Relaxed point defects in Ag2Al2TeS3 (C2)

Each is one defect in a periodic cell, named by the atoms that it adds and removes. Nearby atoms may have rearranged, and its site needn't be the most stable one. Unless it was free, the lattice is the bulk crystal's, which may come from another functional.

One Ag vacancy (Ag15Al16S24Te8, net moment 0.8 μB), relaxed in r2SCAN:
63
Lattice="12.0432 0 -0.0471 17.5586 0 -10.767 21.3288 11.5913 5.2658" pbc="T T T"
S 25.771 1.663 -9.167
Al 24.071 0.258 -8.652
Al 30.111 3.159 -8.708
S 28.227 4.322 -8.157
S 22.196 1.412 -8.098
Al 20.295 0.278 -7.557
Al 32.373 6.04 -7.596
Al 26.407 3.111 -7.518
S 18.566 1.635 -7.094
S 42.712 7.438 -7.109
S 24.685 4.528 -7.026
Ag 34.93 8.697 -6.165
Ag 22.873 2.909 -6.118
Ag 28.878 5.764 -6.141
Te 15.108 1.638 -5.453
Te 38.896 7.555 -5.486
Te 44.917 10.441 -5.515
Te 20.766 4.596 -5.424
Ag 18.593 2.851 -4.866
Ag 12.905 0.108 -4.751
Ag 24.778 5.826 -4.764
Ag 30.801 8.708 -4.784
Ag 48.89 11.543 -4.793
S 35.038 7.457 -3.864
S 41.065 10.354 -3.898
S 11.001 1.636 -3.804
S 29.015 4.571 -3.829
Al 9.261 0.254 -3.281
Al 15.279 3.107 -3.319
Al 21.296 6.039 -3.316
Al 39.326 8.989 -3.347
S 19.426 1.419 -2.797
S 25.468 4.298 -2.804
S 31.487 7.218 -2.79
S 37.511 10.154 -2.733
Al 35.678 8.964 -2.26
Al 5.522 0.228 -2.168
Al 23.603 3.14 -2.238
Al 29.616 6.063 -2.215
S 15.882 1.661 -1.661
S 21.888 4.535 -1.717
S 27.925 7.481 -1.699
S 33.952 10.362 -1.716
Ag 20.111 2.836 -0.773
Ag 26.136 5.817 -0.827
Ag 32.189 8.698 -0.796
Ag 2.049 0.001 -0.692
Te 12.022 1.74 -0.06
Te 18.086 4.63 -0.06
Te 24.067 7.526 -0.079
Te 30.095 10.419 -0.131
Ag 16.014 2.891 0.632
Ag 22 5.78 0.573
Ag 27.984 8.743 0.622
S 14.238 4.582 1.523
S 26.224 10.377 1.488
S 20.244 7.456 1.552
Al 18.562 6.024 2.079
Al 24.592 8.956 2.051
S 16.692 7.195 2.627
S 22.705 10.119 2.572
Al 20.843 8.964 3.153
S 31.184 10.373 3.618

One Al vacancy (Ag16Al15S24Te8, net moment 1 μB), relaxed in r2SCAN:
63
Lattice="12.0432 0 -0.0471 17.5586 0 -10.767 21.3288 11.5913 5.2658" pbc="T T T"
Ag 27.702 0.178 -10.14
S 25.641 1.552 -9.246
Al 23.963 0.177 -8.654
S 28.154 4.037 -8.667
S 22.18 1.416 -8.042
Al 26.29 3.074 -7.722
Al 32.423 6.066 -7.7
Al 20.283 0.303 -7.408
S 42.685 7.4 -7.158
S 24.694 4.548 -7.071
S 18.619 1.647 -6.95
Ag 29.016 5.4 -6.539
Ag 34.935 8.75 -6.125
Ag 22.962 2.785 -5.967
Te 32.91 4.612 -5.554
Te 14.834 1.767 -5.477
Te 39.064 7.42 -5.545
Te 44.823 10.397 -5.544
Ag 30.637 8.738 -4.873
Ag 12.739 0.106 -4.756
Ag 18.727 2.94 -4.818
Ag 24.88 5.782 -4.712
S 28.969 4.548 -3.895
S 35.068 7.429 -3.904
S 40.991 10.448 -3.846
S 11.018 1.678 -3.505
Al 21.265 6.061 -3.399
Al 39.353 8.928 -3.422
Al 15.214 3.144 -3.284
Al 9.283 0.253 -3.157
S 31.436 7.235 -2.909
S 37.49 10.097 -2.876
S 19.4 1.396 -2.781
S 25.445 4.33 -2.644
Al 29.602 6.047 -2.291
Al 35.643 8.93 -2.295
Al 5.479 0.257 -2.149
Al 23.533 3.269 -1.977
S 21.758 4.626 -1.715
S 27.953 7.508 -1.725
S 33.927 10.304 -1.732
S 15.814 1.67 -1.631
Ag 32.199 8.55 -0.859
Ag 38.308 11.554 -0.872
Ag 20.021 2.843 -0.794
Ag 26.374 5.843 -0.583
Te 18.055 4.67 -0.09
Te 24.13 7.505 -0.127
Te 30.26 10.422 -0.045
Ag 21.899 5.983 0.494
Te 11.793 2.365 0.634
Ag 28.126 8.766 0.601
Ag 15.949 3.001 0.758
S 26.243 10.349 1.498
S 14.21 4.6 1.579
S 20.213 7.51 1.579
Al 24.561 8.918 2.016
Al 18.539 6.055 2.063
S 22.699 10.131 2.553
S 16.737 7.285 2.651
Al 20.871 8.948 3.215
S 31.242 10.384 3.754
Ag 23.643 11.34 4.602

One interstitial H atom (Ag12Al12HS18Te6, charge +1), loosely relaxed in r2SCAN:
49
Lattice="-3.2639 8.6935 -5.3364 -3.2639 -8.6935 -5.3364 -12.0432 0 0.0471" pbc="T T T"
Ag -8.619 -0.033 -9.966
S -16.407 -1.301 -9.09
S -10.361 1.649 -9.061
Al -6.054 -2.704 -8.574
Al -12.045 0.244 -8.518
S -7.906 -1.517 -8.014
S -13.935 1.393 -7.995
S -7.911 4.31 -7.992
Al -15.695 0.105 -7.489
Al -9.809 -2.602 -7.385
Al -9.763 3.11 -7.435
S -5.509 1.515 -7.15
S -5.453 -4.172 -6.961
S -11.478 4.485 -6.898
S -11.471 -1.18 -6.848
H -4.99 2.276 -6.126
Ag -7.257 5.854 -6.068
Ag -7.251 -5.79 -6.022
Ag -13.258 -2.868 -6.047
Ag -13.244 2.829 -5.998
Ag -7.37 -0.266 -5.904
Te -3.289 -7.013 -5.367
Te -3.287 4.552 -5.367
Te -9.294 -4.073 -5.313
Te -3.307 -1.2 -5.345
Te -9.192 1.727 -5.315
Te -9.325 7.488 -5.26
Ag -5.354 -2.964 -4.671
Ag -11.339 -5.826 -4.633
Ag -11.349 5.695 -4.62
Ag -11.252 0.029 -4.546
Ag -5.19 3.268 -3.877
S -13.112 -4.138 -3.739
S -13.113 1.631 -3.714
S -7.204 4.676 -3.697
S -7.09 -1.324 -3.629
Al -2.817 -5.468 -3.369
Al -8.811 -2.714 -3.158
Al -2.738 0.209 -3.236
Al -8.798 3.14 -3.182
S -10.664 -1.539 -2.605
S -4.619 1.289 -2.577
S -10.673 4.274 -2.621
Al -12.549 -2.679 -2.094
Al -12.538 3.114 -2.098
Al -6.534 0.194 -2.043
S -2.167 -1.259 -1.61
S -8.194 1.653 -1.58
Ag -9.974 0.002 -0.687

One interstitial H atom (Ag12Al12HS18Te6, charge -1), loosely relaxed in r2SCAN:
49
Lattice="-3.2639 8.6935 -5.3364 -3.2639 -8.6935 -5.3364 -12.0432 0 0.0471" pbc="T T T"
Ag -8.474 0.073 -10.072
S -10.38 1.651 -9.105
S -16.402 -1.165 -9.049
Al -6.006 -2.612 -8.562
Al -12.076 0.265 -8.575
Al -5.882 3.528 -8.315
S -7.904 -1.466 -8.065
S -13.92 1.436 -7.977
Al -9.767 -2.632 -7.504
Al -9.822 3.175 -7.522
Al -15.82 0.312 -7.428
H -5.466 4.638 -7.088
S -11.426 -1.187 -6.958
S -11.519 4.568 -6.983
S -5.424 -4.097 -6.948
S -5.434 1.726 -6.924
Ag -13.275 -2.767 -6.185
Ag -7.193 -5.785 -6.05
Ag -7.259 0.061 -6.112
Ag -7.394 5.82 -6.073
Ag -13.179 2.833 -5.959
Te -9.238 -4.01 -5.377
Te -3.286 -1.111 -5.365
Te -9.346 1.766 -5.387
Te -15.174 4.624 -5.256
Te -9.395 7.562 -5.341
Te -3.23 -6.764 -5.199
Ag -11.216 -5.869 -4.715
Ag -5.408 -2.785 -4.688
Ag -11.449 5.78 -4.677
Ag -5.207 2.929 -4.602
Ag -11.302 -0.049 -4.524
S -12.965 -4.109 -4.029
S -7.219 -1.184 -3.752
S -7.103 4.567 -3.775
S -13.112 1.66 -3.637
Al -8.811 3.169 -3.261
Al -8.917 -2.605 -3.208
Al -2.776 0.255 -3.211
S -4.767 -4.321 -2.763
S -10.687 4.318 -2.719
S -10.835 -1.604 -2.587
S -4.664 1.394 -2.649
Al -12.829 -2.923 -2.101
Al -6.566 0.267 -2.141
Al -12.51 3.146 -2.017
S -2.237 -1.221 -1.61
S -8.271 1.664 -1.646
Ag -10.21 0.044 -0.76

One interstitial H atom (Ag12Al12HS18Te6, atomic moments summing to 0.7 μB), relaxed in r2SCAN:
49
Lattice="-3.2639 8.6935 -5.3364 -3.2639 -8.6935 -5.3364 -12.0432 0 0.0471" pbc="T T T"
Ag -8.497 0.16 -9.99
S -16.376 -1.241 -9.071
S -10.417 1.668 -9.094
Al -6.036 -2.641 -8.598
Al -12.059 0.21 -8.589
Al -6.059 3.381 -8.319
S -7.916 -1.478 -8.081
S -13.941 1.386 -8.087
Al -9.776 -2.622 -7.466
Al -15.804 0.257 -7.464
Al -9.882 3.18 -7.487
S -5.478 -4.134 -6.99
S -5.475 1.619 -6.962
S -11.47 -1.217 -6.933
S -11.561 4.581 -6.917
H -5.917 4.404 -6.686
Ag -7.12 5.643 -6.209
Ag -7.274 -5.806 -6.071
Ag -13.248 -2.911 -6.056
Ag -7.258 -0.057 -6.071
Ag -13.274 2.797 -6.067
Te -9.257 1.788 -5.384
Te -15.235 4.664 -5.356
Te -9.157 7.463 -5.41
Te -9.292 -4.02 -5.339
Te -15.273 -1.127 -5.329
Te -3.206 -6.778 -5.234
Ag -5.411 -2.732 -4.838
Ag -11.386 -5.719 -4.658
Ag -11.329 0.086 -4.66
Ag -5.296 2.97 -4.733
Ag -11.288 5.857 -4.643
S -13.117 -4.045 -3.715
S -7.158 -1.2 -3.735
S -13.124 1.701 -3.69
S -7.126 4.58 -3.722
Al -8.844 -2.615 -3.202
Al -2.775 0.291 -3.243
Al -8.798 3.146 -3.21
S -4.866 -4.317 -2.896
S -10.677 -1.4 -2.664
S -4.663 1.446 -2.737
S -10.668 4.313 -2.684
Al -12.529 -2.574 -2.101
Al -6.502 0.266 -2.136
Al -12.52 3.162 -2.047
S -2.173 -1.151 -1.592
S -8.201 1.659 -1.592
Ag -10.08 0.073 -0.65
